Relaxed structures from a DFT study of Cd on In's site at the intrinsic stacking fault on (111) in InP (F-43m)

They can include metastable forms, forms that only their symmetry keeps from distorting, and reference structures, such as a clean host or a free molecule. Many lattices were held, and may come from another functional. Learned potentials proposed many of the starting structures, and made any amorphous part.

A periodic cell with the fault and a point defect at one site (1 Cd, 95 In and 96 P atoms, charge -1), relaxed in r2SCAN:
192
Lattice="12.6145 -7.283 0 0 14.566 0 0 0 27.4822" pbc="T T T"
P 6.307 -3.642 2.565
P 10.513 -3.643 2.568
P 0 0 2.566
P 4.205 0 2.566
P 8.409 0 2.565
P 2.102 3.641 2.566
P 6.306 3.641 2.568
P 10.512 3.641 2.565
P 0 7.282 2.565
P 4.205 7.282 2.565
P 8.41 7.283 2.565
P 2.102 10.925 2.568
In 8.409 -4.855 3.428
In 2.103 -1.213 3.432
In 6.307 -1.214 3.429
In 10.511 -1.214 3.428
In 0.001 2.427 3.432
In 4.204 2.427 3.432
In 8.41 2.428 3.428
In 2.102 6.069 3.429
In 6.308 6.069 3.428
In 10.512 6.069 3.429
In 0 9.71 3.428
In 4.205 9.71 3.428
P 8.409 -4.855 6
P 2.102 -1.211 6.003
P 6.306 -1.214 6.001
P 10.511 -1.214 6
P 0.003 2.425 6.003
P 4.201 2.425 6.003
P 8.41 2.428 5.999
P 2.102 6.068 6.001
P 6.308 6.069 6
P 10.512 6.069 6.001
P 0 9.709 5.999
P 4.204 9.709 5.999
In 10.512 -6.068 6.866
In 8.408 -2.428 6.866
In 12.613 -2.429 6.865
In 2.102 1.213 6.887
In 6.307 1.216 6.865
In 10.512 1.213 6.864
In 4.206 4.854 6.865
In 8.41 4.855 6.866
In 2.102 8.495 6.866
In 6.307 8.497 6.864
In 0.002 12.137 6.865
In 4.203 12.137 6.865
P 10.512 -6.069 9.432
P 4.203 -2.427 9.431
P 8.409 -2.428 9.436
P 2.102 1.214 9.449
P 6.306 1.214 9.431
P 10.512 1.214 9.433
P -0.001 4.854 9.432
P 4.204 4.854 9.432
P 8.409 4.855 9.436
P 2.102 8.497 9.436
P 6.307 8.497 9.434
P 0 12.138 9.432
In 6.304 -3.641 10.301
In 10.514 -3.643 10.306
In 4.21 -0.003 10.328
In 8.407 0.002 10.301
In 2.102 3.648 10.329
In 6.305 3.64 10.305
In 10.515 3.642 10.301
In -0.001 7.28 10.301
In 4.205 7.28 10.301
In 8.411 7.285 10.301
In 12.609 7.28 10.328
In 2.102 10.927 10.306
P 10.522 -3.648 12.883
P 0.008 0.005 12.879
P 4.198 0.004 12.878
P 8.418 -0.002 12.877
P 12.612 0.007 12.878
P 2.102 3.631 12.878
P 6.296 3.635 12.882
P 10.506 3.636 12.878
P 4.207 7.291 12.877
P 8.402 7.281 12.878
P 2.102 10.936 12.883
P 6.313 10.918 12.878
In 4.216 -2.399 13.717
In 8.418 -2.433 13.726
Cd 2.104 1.212 13.737
In 6.288 1.189 13.717
In 10.512 1.214 13.734
In 8.4 4.85 13.726
In 0.031 4.85 13.717
In 4.173 4.851 13.717
In 12.602 4.884 13.717
In 2.102 8.507 13.726
In 6.307 8.497 13.734
In 10.531 8.472 13.718
P 10.52 -6.075 16.31
P 4.206 -2.418 16.31
P 8.412 -2.428 16.312
P 2.102 1.214 16.309
P 6.3 1.208 16.309
P 10.513 1.214 16.319
P 0.009 4.852 16.309
P 4.196 4.853 16.309
P 8.408 4.854 16.312
P 12.613 4.865 16.309
P 2.103 8.499 16.312
P 6.308 8.498 16.319
In 6.302 -3.635 17.161
In 10.519 -3.645 17.153
In 0.028 0.017 17.17
In 4.177 0.017 17.17
In 8.403 0.003 17.161
In 2.103 3.609 17.17
In 6.3 3.638 17.152
In 10.518 3.648 17.161
In 0.003 7.276 17.161
In 4.203 7.276 17.161
In 8.418 7.285 17.161
In 2.103 10.933 17.152
P 6.31 -3.641 19.743
P 10.516 -3.643 19.738
P 8.411 -0.002 19.743
P 6.304 3.64 19.738
P 10.51 3.642 19.743
P 0.002 7.286 19.743
P 4.203 7.285 19.743
P 8.409 7.281 19.743
P 2.103 10.929 19.738
P 4.211 -0.003 19.755
P 2.103 3.649 19.755
P 12.609 7.28 19.755
In 8.414 -4.856 20.594
In 2.103 -1.21 20.6
In 6.31 -1.215 20.604
In 10.515 -1.216 20.594
In 0.004 2.426 20.6
In 4.202 2.426 20.6
In 8.407 2.427 20.594
In 2.103 6.072 20.604
In 6.305 6.067 20.594
In 10.511 6.068 20.604
In 0.001 9.715 20.594
In 4.204 9.714 20.594
P 8.411 -4.856 23.176
P 2.103 -1.215 23.182
P 6.311 -1.216 23.184
P 10.514 -1.214 23.176
P 0 2.428 23.182
P 4.206 2.428 23.181
P 8.409 2.427 23.176
P 2.102 6.073 23.184
P 6.306 6.068 23.176
P 10.509 6.067 23.184
P 0 9.712 23.176
P 4.205 9.712 23.176
In 10.512 -6.069 24.037
In 4.206 -2.427 24.037
In 8.414 -2.429 24.037
In 2.103 1.214 24.037
In 6.308 1.213 24.037
In 10.512 1.214 24.032
In 0.001 4.855 24.037
In 4.205 4.856 24.037
In 8.407 4.854 24.037
In 2.103 8.501 24.037
In 6.308 8.497 24.032
In 0 12.138 24.037
P 10.512 -6.069 26.615
P 4.206 -2.428 26.614
P 8.412 -2.429 26.615
P 2.103 1.214 26.614
P 6.308 1.214 26.614
P 10.512 1.214 26.611
P 0 4.856 26.615
P 4.205 4.856 26.614
P 8.408 4.854 26.615
P 2.103 8.499 26.615
P 6.307 8.497 26.61
P 0 12.138 26.615
In 6.308 -3.642 27.473
In 10.514 -3.642 27.476
In 0 0 27.474
In 4.205 0 27.474
In 8.411 0 27.472
In 2.103 3.642 27.474
In 6.306 3.641 27.475
In 10.512 3.641 27.473
In 0 7.284 27.473
In 4.205 7.284 27.472
In 8.409 7.283 27.472
In 2.103 10.926 27.476

A periodic cell with the fault and a point defect at one site (1 Cd, 95 In and 96 P atoms, charge -1), relaxed in r2SCAN:
192
Lattice="12.6145 -7.283 0 0 14.566 0 0 0 27.4822" pbc="T T T"
In 0.001 0 -0.002
In 8.41 0 -0.002
In 4.205 7.283 -0.002
P 6.304 -3.639 2.565
P 10.514 -3.644 2.567
P 0.001 0 2.569
P 4.203 0 2.567
P 8.41 0 2.571
P 2.102 3.64 2.567
P 6.312 3.644 2.565
P 10.514 3.643 2.567
P 0.001 7.278 2.565
P 4.206 7.283 2.571
P 8.413 7.283 2.567
P 2.102 10.926 2.567
In 8.406 -4.853 3.427
In 2.102 -1.213 3.441
In 6.306 -1.212 3.434
In 10.513 -1.217 3.434
In 0.001 2.426 3.441
In 4.209 2.43 3.428
In 8.413 2.429 3.434
In 2.103 6.066 3.434
In 6.311 6.071 3.434
In 10.515 6.07 3.441
In 0.001 9.706 3.427
In 4.203 9.712 3.434
P 8.406 -4.853 5.993
P 2.095 -1.209 6.007
P 6.303 -1.211 6.004
P 10.513 -1.219 6.004
P 0.001 2.419 6.007
P 4.21 2.43 5.993
P 8.415 2.431 6.004
P 2.103 6.064 6.004
P 6.313 6.072 6.004
P 10.521 6.074 6.007
P 0.001 9.706 5.993
P 4.201 9.714 6.004
In 10.503 -6.063 6.892
In 4.195 -2.422 6.87
In 8.405 -2.43 6.864
In 2.113 1.22 6.893
In 6.31 1.22 6.864
In 10.517 1.21 6.864
In 0.001 4.843 6.87
In 4.211 4.854 6.864
In 8.421 4.862 6.87
In 2.099 8.493 6.864
In 6.307 8.503 6.864
In 0.001 12.127 6.892
P 10.523 -6.075 9.436
P 4.195 -2.421 9.441
P 8.404 -2.423 9.435
P 2.091 1.207 9.437
P 6.315 1.217 9.435
P 10.511 1.206 9.435
P 0.001 4.843 9.441
P 4.211 4.86 9.435
P 8.421 4.862 9.441
P 2.104 8.489 9.435
P 6.3 8.499 9.435
P 0 12.15 9.436
In 10.501 -3.672 10.276
In 6.298 -3.636 10.286
In 4.185 0.026 10.275
In 8.41 0 10.29
In 2.115 3.611 10.275
In 6.317 3.647 10.286
In 10.545 3.646 10.275
In 0 7.272 10.286
In 4.205 7.283 10.29
In 8.43 7.308 10.275
Cd 12.613 7.282 10.3
In 2.071 10.929 10.275
P 10.511 -3.651 12.868
P 6.306 -3.641 12.873
P 0 -0.001 12.87
P 4.197 0.006 12.868
P 8.41 0 12.875
P 2.104 3.632 12.868
P 6.308 3.642 12.873
P 10.521 3.645 12.868
P 0 7.281 12.873
P 4.205 7.283 12.875
P 8.417 7.289 12.868
P 2.094 10.928 12.868
In 10.539 -6.085 13.733
In 4.198 -2.424 13.716
In 8.416 -2.433 13.723
In 2.075 1.197 13.733
In 6.3 1.21 13.723
In 10.513 1.221 13.723
In 0 4.847 13.716
In 4.198 4.85 13.723
In 8.417 4.859 13.716
In 2.101 8.504 13.723
In 6.314 8.493 13.723
In 0 12.169 13.733
P 10.508 -6.067 16.324
P 4.203 -2.427 16.308
P 8.41 -2.428 16.312
P 2.107 1.216 16.323
P 6.307 1.213 16.312
P 10.512 1.214 16.312
P 0 4.853 16.308
P 4.205 4.855 16.312
P 8.412 4.856 16.307
P 2.102 8.497 16.312
P 6.307 8.497 16.312
P 0 12.133 16.324
In 6.305 -3.64 17.162
In 10.512 -3.641 17.168
In 0 0 17.162
In 4.205 0 17.168
In 8.41 0 17.163
In 2.103 3.642 17.168
In 6.31 3.643 17.161
In 10.512 3.641 17.168
In 0 7.28 17.162
In 4.205 7.283 17.163
In 8.41 7.283 17.168
In 2.103 10.924 17.168
P 6.308 -3.642 19.743
P 10.513 -3.639 19.748
P 0 0 19.744
P 4.207 -0.002 19.748
P 8.41 0 19.744
P 2.102 3.644 19.748
P 6.307 3.641 19.743
P 10.51 3.64 19.748
P 0 7.283 19.743
P 4.205 7.283 19.744
P 8.408 7.281 19.748
P 2.105 10.923 19.748
In 8.41 -4.856 20.601
In 2.102 -1.213 20.602
In 6.309 -1.215 20.603
In 10.513 -1.212 20.604
In 0 2.426 20.602
In 4.205 2.427 20.601
In 8.408 2.427 20.603
In 2.102 6.071 20.604
In 6.306 6.068 20.603
In 10.513 6.07 20.602
In 0 9.711 20.601
In 4.207 9.71 20.603
P 8.409 -4.855 23.18
P 2.102 -1.214 23.18
P 6.308 -1.215 23.181
P 10.512 -1.213 23.181
P 0 2.427 23.18
P 4.205 2.428 23.18
P 8.409 2.427 23.181
P 2.103 6.07 23.181
P 6.306 6.068 23.181
P 10.513 6.069 23.18
P 0 9.71 23.18
P 4.206 9.71 23.181
In 10.512 -6.069 24.041
In 4.205 -2.427 24.039
In 8.411 -2.428 24.042
In 2.103 1.214 24.041
In 6.307 1.213 24.042
In 10.512 1.215 24.042
In 0 4.854 24.039
In 4.204 4.855 24.042
In 8.411 4.856 24.039
In 2.103 8.498 24.042
In 6.308 8.496 24.042
In 0 12.138 24.041
P 10.513 -6.069 26.615
P 4.204 -2.427 26.613
P 8.41 -2.428 26.616
P 2.103 1.214 26.615
P 6.308 1.213 26.616
P 10.512 1.214 26.616
P 0 4.854 26.613
P 4.205 4.855 26.616
P 8.411 4.856 26.613
P 2.103 8.497 26.616
P 6.308 8.496 26.616
P 0 12.139 26.615
In 6.306 -3.64 27.476
In 10.513 -3.642 27.479
In 4.205 0 27.479
In 2.102 3.641 27.479
In 6.31 3.643 27.476
In 10.513 3.642 27.479
In 0.001 7.281 27.476
In 8.411 7.283 27.479
In 2.103 10.925 27.479

A periodic cell with the fault and a point defect at one site (1 Cd, 95 In and 96 P atoms, charge -1), relaxed in r2SCAN:
192
Lattice="12.6145 -7.283 0 0 14.566 0 0 0 27.4822" pbc="T T T"
P 6.309 -3.643 2.566
P 10.513 -3.642 2.565
P 0 0 2.565
P 4.205 0 2.565
P 8.41 0 2.562
P 2.103 3.641 2.565
P 6.306 3.64 2.566
P 10.512 3.641 2.565
P 0 7.285 2.566
P 4.205 7.283 2.562
P 8.41 7.283 2.565
P 2.103 10.924 2.565
In 8.411 -4.856 3.427
In 2.103 -1.214 3.425
In 6.308 -1.214 3.424
In 10.512 -1.214 3.424
In 0 2.427 3.425
In 4.204 2.427 3.427
In 8.41 2.427 3.424
In 2.103 6.069 3.424
In 6.307 6.069 3.424
In 10.513 6.069 3.425
In 0 9.712 3.427
In 4.206 9.71 3.424
P 8.411 -4.856 6.001
P 2.103 -1.214 6
P 6.308 -1.213 5.998
P 10.512 -1.214 5.998
P 0 2.427 6
P 4.204 2.427 6.001
P 8.41 2.427 5.998
P 2.103 6.069 5.998
P 6.307 6.07 5.998
P 10.513 6.069 6
P 0 9.712 6.001
P 4.205 9.71 5.998
In 10.514 -6.07 6.866
In 4.206 -2.428 6.861
In 8.409 -2.428 6.862
In 2.101 1.213 6.866
In 6.308 1.214 6.862
In 10.513 1.213 6.862
In 0.001 4.856 6.861
In 4.206 4.855 6.862
In 8.41 4.855 6.861
In 2.102 8.496 6.862
In 6.308 8.497 6.862
In 0 12.14 6.866
P 10.515 -6.071 9.436
P 4.205 -2.428 9.431
P 8.409 -2.428 9.433
P 2.1 1.212 9.436
P 6.308 1.215 9.433
P 10.513 1.213 9.433
P 0.001 4.855 9.431
P 4.206 4.855 9.433
P 8.41 4.855 9.431
P 2.102 8.496 9.433
P 6.307 8.498 9.433
P 0 12.141 9.436
In 6.307 -3.641 10.303
In 10.513 -3.642 10.302
In 0 0 10.323
In 4.205 0 10.302
In 8.41 0 10.301
In 2.103 3.641 10.302
In 6.309 3.642 10.303
In 10.513 3.642 10.302
In 0.001 7.281 10.303
In 4.205 7.283 10.301
In 8.41 7.283 10.301
In 2.103 10.925 10.302
P 6.308 -3.641 12.879
P 10.513 -3.642 12.874
P 0 0 12.891
P 4.204 0 12.874
P 8.41 0 12.876
P 2.102 3.641 12.874
P 6.308 3.642 12.879
P 10.513 3.642 12.874
P 0 7.283 12.879
P 4.205 7.283 12.876
P 8.411 7.282 12.873
P 2.103 10.925 12.874
In 4.203 -2.427 13.747
In 8.413 -2.428 13.743
In 6.305 1.212 13.743
In 10.511 1.217 13.743
In 0 4.853 13.747
In 4.202 4.854 13.743
In 8.412 4.856 13.746
In 2.103 8.5 13.743
In 6.31 8.494 13.743
In 10.507 -6.066 13.77
In 2.108 1.217 13.772
In 0 12.132 13.771
P 10.521 -6.074 16.32
P 4.195 -2.422 16.323
P 8.404 -2.422 16.32
P 2.089 1.206 16.322
P 6.314 1.216 16.32
P 10.51 1.206 16.32
P 0.001 4.843 16.323
P 4.21 4.86 16.32
P 8.42 4.861 16.323
P 2.104 8.49 16.32
P 6.299 8.498 16.32
P 0 12.15 16.321
In 10.501 -3.671 17.154
In 6.298 -3.636 17.163
In 4.184 0.025 17.154
In 8.409 0 17.171
In 2.114 3.61 17.154
In 6.317 3.647 17.163
In 10.543 3.646 17.154
In 0 7.272 17.163
In 4.204 7.283 17.171
In 8.429 7.307 17.154
Cd 12.609 7.282 17.183
In 2.072 10.93 17.154
P 6.309 -3.643 19.744
P 10.52 -3.646 19.741
P 0 0 19.746
P 4.198 -0.005 19.741
P 8.41 0 19.75
P 2.096 3.637 19.741
P 6.306 3.64 19.744
P 10.512 3.65 19.741
P 0.001 7.284 19.744
P 4.206 7.283 19.75
P 8.418 7.278 19.741
P 2.103 10.933 19.741
In 8.418 -4.859 20.589
In 2.076 -1.198 20.602
In 6.3 -1.212 20.593
In 10.515 -1.222 20.593
In 0.001 2.396 20.602
In 4.199 2.424 20.59
In 8.416 2.433 20.593
In 2.102 6.061 20.593
In 6.316 6.071 20.593
In 10.54 6.085 20.603
In 0.001 9.719 20.589
In 4.2 9.716 20.593
P 8.413 -4.857 23.174
P 2.11 -1.218 23.188
P 6.309 -1.216 23.176
P 10.514 -1.212 23.176
P 0.001 2.435 23.188
P 4.203 2.426 23.174
P 8.408 2.428 23.177
P 2.102 6.071 23.176
P 6.307 6.067 23.176
P 10.506 6.065 23.188
P 0.001 9.713 23.174
P 4.208 9.711 23.176
In 10.516 -6.071 24.033
In 4.208 -2.429 24.038
In 8.413 -2.429 24.028
In 2.1 1.212 24.033
In 6.306 1.212 24.029
In 10.513 1.216 24.029
In 0.001 4.858 24.038
In 4.204 4.854 24.029
In 8.408 4.854 24.039
In 2.103 8.499 24.029
In 6.311 8.496 24.028
In 0.001 12.142 24.033
P 10.512 -6.069 26.614
P 4.209 -2.43 26.618
P 8.411 -2.428 26.61
P 2.104 1.214 26.614
P 6.307 1.213 26.61
P 10.513 1.214 26.61
P 0.001 4.859 26.618
P 4.205 4.854 26.61
P 8.407 4.853 26.618
P 2.103 8.497 26.61
P 6.309 8.496 26.61
P 0.001 12.137 26.614
In 6.311 -3.643 27.471
In 10.513 -3.642 27.47
In 0.001 0 27.47
In 4.205 -0.001 27.47
In 8.41 0 27.466
In 2.103 3.641 27.47
In 6.305 3.639 27.471
In 10.513 3.641 27.47
In 0.001 7.286 27.471
In 4.206 7.283 27.466
In 8.41 7.282 27.47
In 2.103 10.924 27.47

A periodic cell with the fault and a point defect at one site (1 Cd, 95 In and 96 P atoms, charge -1), relaxed in r2SCAN:
192
Lattice="12.6145 -7.283 0 0 14.566 0 0 0 27.4822" pbc="T T T"
P 6.31 -3.642 2.56
P 10.516 -3.643 2.559
P 4.212 -0.004 2.571
P 8.411 -0.002 2.561
P 2.103 3.648 2.571
P 6.306 3.64 2.558
P 10.511 3.641 2.561
P 0.002 7.284 2.56
P 4.205 7.284 2.561
P 8.41 7.281 2.561
P 12.609 7.279 2.571
P 2.104 10.927 2.559
In 8.413 -4.856 3.413
In 2.104 -1.21 3.417
In 6.311 -1.216 3.422
In 10.515 -1.216 3.413
In 0.004 2.425 3.417
In 4.203 2.426 3.417
In 8.408 2.427 3.413
In 2.104 6.072 3.422
In 6.307 6.067 3.413
In 10.511 6.067 3.422
In 0.002 9.713 3.413
In 4.206 9.713 3.413
P 8.411 -4.856 5.995
P 2.103 -1.215 5.998
P 6.311 -1.216 6.002
P 10.514 -1.214 5.994
P 0 2.428 5.998
P 4.206 2.428 5.998
P 8.41 2.427 5.995
P 2.103 6.072 6.002
P 6.307 6.068 5.995
P 10.51 6.067 6.002
P 0.001 9.712 5.995
P 4.206 9.711 5.994
In 10.513 -6.07 6.854
In 4.206 -2.428 6.854
In 8.413 -2.429 6.855
In 2.103 1.214 6.854
In 6.308 1.213 6.854
In 10.513 1.214 6.851
In 0.001 4.856 6.854
In 4.205 4.855 6.854
In 8.408 4.853 6.856
In 2.103 8.5 6.855
In 6.308 8.497 6.851
In 0.001 12.139 6.855
P 10.512 -6.069 9.431
P 4.205 -2.428 9.431
P 8.411 -2.428 9.432
P 2.103 1.214 9.431
P 6.308 1.214 9.431
P 10.513 1.214 9.428
P 0 4.856 9.431
P 4.205 4.856 9.431
P 8.409 4.855 9.432
P 2.103 8.499 9.432
P 6.308 8.497 9.428
P 0 12.139 9.432
In 6.308 -3.642 10.294
In 10.513 -3.642 10.297
In 0.001 0.001 10.296
In 4.205 0 10.295
In 8.411 0.001 10.294
In 2.103 3.642 10.295
In 6.307 3.641 10.298
In 10.513 3.641 10.294
In 0 7.284 10.295
In 4.206 7.284 10.294
In 8.41 7.283 10.294
In 2.103 10.926 10.297
P 6.306 -3.642 12.874
P 10.512 -3.641 12.876
P 0 0.001 12.875
P 4.204 0.001 12.874
P 8.41 0.001 12.874
P 2.102 3.641 12.874
P 6.307 3.642 12.877
P 10.513 3.641 12.874
P -0.001 7.283 12.874
P 4.206 7.283 12.874
P 8.409 7.284 12.874
P 2.102 10.925 12.876
In 10.512 -6.069 13.741
In 4.205 -2.427 13.741
In 8.408 -2.427 13.739
In 2.102 1.214 13.743
In 6.307 1.213 13.742
In 10.512 1.214 13.742
In 0 4.855 13.742
In 4.204 4.856 13.742
In 8.411 4.857 13.739
In 2.102 8.495 13.739
In 6.307 8.497 13.742
In -0.001 12.139 13.741
P 10.514 -6.069 16.318
P 4.204 -2.425 16.318
P 8.406 -2.425 16.315
P 2.103 1.215 16.319
P 6.305 1.214 16.318
P 10.512 1.214 16.32
P 0.001 4.854 16.318
P 4.204 4.854 16.318
P 8.414 4.858 16.315
P 2.102 8.493 16.315
P 6.307 8.497 16.32
P 0.001 12.141 16.318
In 6.305 -3.64 17.182
In 10.508 -3.639 17.176
In 0.002 0.002 17.19
In 4.204 0.001 17.191
In 8.408 0.002 17.182
In 2.103 3.64 17.191
In 6.311 3.644 17.176
In 10.515 3.643 17.182
In 0 7.28 17.182
In 4.205 7.281 17.182
In 8.412 7.285 17.182
In 2.103 10.921 17.176
P 10.508 -3.639 19.742
P 6.311 3.644 19.742
P 2.102 10.92 19.741
P 6.302 -3.639 19.752
P 0.008 0.005 19.756
P 4.196 0.005 19.756
P 8.405 0.003 19.752
P 2.102 3.632 19.756
P 10.517 3.644 19.752
P 0 7.278 19.752
P 4.205 7.278 19.752
P 8.414 7.286 19.752
In 8.408 -4.85 20.612
In 12.605 -4.85 20.642
In 6.297 -1.208 20.617
In 10.507 -1.216 20.612
In 4.215 2.433 20.642
In 8.411 2.434 20.612
In 2.103 6.057 20.617
In 6.313 6.067 20.612
In 10.523 6.075 20.617
In 0.004 9.707 20.612
In 4.201 9.707 20.612
In 2.102 13.341 20.642
P 2.102 -1.202 23.187
P 6.298 -1.208 23.189
P 10.507 -1.21 23.184
P 0.01 2.421 23.186
P 4.192 2.42 23.187
P 8.416 2.43 23.184
P 2.103 6.057 23.189
P 6.313 6.073 23.184
P 10.523 6.075 23.189
P -0.001 9.702 23.184
P 4.206 9.703 23.184
P 8.403 9.713 23.184
In 10.532 -6.045 24.02
In 12.604 -2.457 24.02
In 8.401 -2.422 24.031
Cd 2.099 1.212 24.048
In 6.287 1.238 24.02
In 10.512 1.214 24.035
In 4.216 4.824 24.02
In 8.42 4.861 24.031
In 2.103 8.486 24.031
In 6.307 8.496 24.036
In 0.031 12.142 24.02
In 4.175 12.144 24.02
P 10.52 -6.074 26.607
P 4.206 -2.42 26.607
P 8.412 -2.429 26.612
P 2.103 1.213 26.609
P 6.301 1.209 26.607
P 10.513 1.213 26.615
P 0.008 4.851 26.607
P 4.198 4.851 26.607
P 8.409 4.854 26.612
P 2.104 8.498 26.612
P 6.308 8.496 26.615
P 0.001 12.146 26.607
In 6.302 -3.637 27.459
In 10.52 -3.646 27.456
In 0.028 0.015 27.467
In 4.178 0.015 27.468
In 8.403 0.002 27.46
In 2.103 3.609 27.467
In 6.301 3.637 27.456
In 10.519 3.646 27.46
In 0.002 7.275 27.459
In 4.204 7.274 27.46
In 8.419 7.285 27.46
In 2.103 10.932 27.456

A periodic cell with the fault and a point defect at one site (1 Cd, 95 In and 96 P atoms, charge -1), relaxed in r2SCAN:
192
Lattice="12.6145 -7.283 0 0 14.566 0 0 0 27.4822" pbc="T T T"
Cd 12.602 7.288 0.003
P 6.311 -3.642 2.563
P 10.521 -3.644 2.559
P 0.001 0 2.566
P 4.2 -0.004 2.558
P 8.412 0.001 2.566
P 2.098 3.638 2.558
P 6.308 3.641 2.562
P 10.514 3.649 2.558
P 0.002 7.285 2.562
P 4.207 7.283 2.566
P 8.418 7.279 2.559
P 2.105 10.933 2.558
In 8.419 -4.859 3.408
In 2.079 -1.198 3.419
In 6.302 -1.211 3.41
In 10.516 -1.22 3.411
In 0.003 2.398 3.419
In 4.2 2.424 3.408
In 8.418 2.433 3.411
In 2.103 6.062 3.411
In 6.317 6.072 3.411
In 10.54 6.084 3.42
In 0.002 9.719 3.408
In 4.201 9.717 3.411
P 8.413 -4.857 5.993
P 2.111 -1.218 6.005
P 6.309 -1.216 5.994
P 10.514 -1.212 5.995
P 0.001 2.437 6.006
P 4.204 2.426 5.993
P 8.409 2.428 5.994
P 2.102 6.071 5.994
P 6.307 6.067 5.995
P 10.506 6.065 6.006
P 0.001 9.714 5.993
P 4.208 9.711 5.994
In 8.413 -2.429 6.847
In 6.306 1.213 6.847
In 10.514 1.217 6.847
In 4.204 4.854 6.847
In 2.104 8.5 6.847
In 6.311 8.496 6.847
In 10.517 -6.071 6.851
In 4.209 -2.429 6.856
In 2.1 1.212 6.85
In 0.001 4.86 6.857
In 8.408 4.854 6.857
In 0.002 12.143 6.851
P 10.511 -6.069 9.432
P 4.207 -2.43 9.435
P 8.41 -2.428 9.427
P 2.102 1.214 9.431
P 6.306 1.213 9.428
P 10.511 1.215 9.428
P -0.001 4.86 9.435
P 4.203 4.855 9.428
P 8.405 4.853 9.436
P 2.102 8.498 9.427
P 6.307 8.496 9.428
P -0.001 12.138 9.431
In 6.31 -3.643 10.293
In 10.512 -3.641 10.291
In -0.001 0 10.291
In 4.204 0 10.291
In 8.409 0 10.289
In 2.101 3.642 10.291
In 6.303 3.639 10.293
In 10.511 3.642 10.291
In 0 7.287 10.293
In 4.204 7.283 10.289
In 8.409 7.283 10.292
In 2.102 10.925 10.291
P 12.612 -7.283 12.875
P 6.307 -3.642 12.876
P 10.51 -3.641 12.874
P 4.203 0 12.874
P 8.408 0 12.872
P 12.613 0.002 12.876
P 2.101 3.641 12.874
P 6.304 3.641 12.876
P 10.51 3.641 12.874
P 4.203 7.283 12.873
P 8.408 7.283 12.874
P 2.1 10.924 12.874
In 10.51 -6.069 13.737
In 4.203 -2.428 13.735
In 8.408 -2.427 13.738
In 12.612 -2.427 13.735
In 2.1 1.214 13.737
In 6.305 1.213 13.738
In 10.509 1.214 13.738
In 4.202 4.856 13.738
In 8.407 4.855 13.735
In 12.612 4.855 13.737
In 2.101 8.497 13.738
In 6.305 8.496 13.738
P 10.511 -6.069 16.317
P 4.202 -2.427 16.314
P 8.408 -2.427 16.318
P 12.613 -2.429 16.314
P 2.1 1.214 16.317
P 6.305 1.214 16.318
P 10.51 1.214 16.318
P 4.203 4.856 16.318
P 8.409 4.856 16.314
P 12.613 4.857 16.317
P 2.101 8.497 16.318
P 6.305 8.497 16.318
In 12.613 -7.282 17.181
In 6.303 -3.64 17.176
In 10.511 -3.641 17.178
In 4.202 0 17.178
In 8.408 0.001 17.18
In 12.613 -0.002 17.176
In 2.1 3.642 17.178
In 6.307 3.643 17.177
In 10.51 3.643 17.178
In 4.203 7.283 17.18
In 8.408 7.283 17.178
In 2.101 10.926 17.178
P 6.303 -3.638 19.746
P 10.513 -3.643 19.749
P 4.202 0.001 19.749
P 2.102 3.64 19.749
P 6.311 3.644 19.747
P 10.513 3.644 19.749
P 0 7.279 19.747
P 8.412 7.284 19.749
P 2.101 10.927 19.749
P 0 0.001 19.751
P 8.41 0.001 19.752
P 4.205 7.284 19.752
In 8.406 -4.852 20.609
In 2.101 -1.212 20.624
In 6.305 -1.211 20.615
In 10.512 -1.216 20.615
In 0 2.427 20.623
In 4.208 2.43 20.611
In 8.412 2.43 20.615
In 2.103 6.067 20.615
In 6.31 6.071 20.615
In 10.513 6.071 20.623
In 0 9.707 20.61
In 4.202 9.713 20.615
P 8.407 -4.852 23.174
P 2.096 -1.208 23.19
P 6.304 -1.211 23.185
P 10.514 -1.218 23.185
P 0.002 2.419 23.189
P 4.21 2.43 23.176
P 8.416 2.431 23.186
P 2.104 6.065 23.185
P 6.314 6.072 23.185
P 10.522 6.075 23.189
P 0.002 9.708 23.176
P 4.202 9.714 23.185
In 8.407 -2.428 24.045
In 6.31 1.22 24.046
In 10.518 1.212 24.045
In 4.212 4.854 24.045
In 2.1 8.494 24.045
In 6.308 8.503 24.045
In 10.503 -6.062 24.073
In 4.196 -2.421 24.051
In 2.113 1.22 24.077
In 0.002 4.844 24.051
In 8.422 4.862 24.051
In 0.002 12.129 24.076
P 10.518 -6.071 26.617
P 4.196 -2.42 26.622
P 8.405 -2.421 26.617
P 2.085 1.204 26.622
P 6.313 1.218 26.618
P 10.512 1.207 26.617
P 0.002 4.844 26.622
P 4.212 4.86 26.617
P 8.422 4.862 26.623
P 2.104 8.492 26.618
P 6.299 8.5 26.617
P 0.001 12.156 26.621
In 10.502 -3.668 27.454
In 6.299 -3.635 27.464
In 4.183 0.026 27.453
In 8.41 0.002 27.469
In 2.115 3.61 27.453
In 6.318 3.648 27.463
In 10.546 3.647 27.453
In 0.001 7.273 27.463
In 4.204 7.284 27.469
In 8.428 7.308 27.454
In 2.072 10.933 27.453
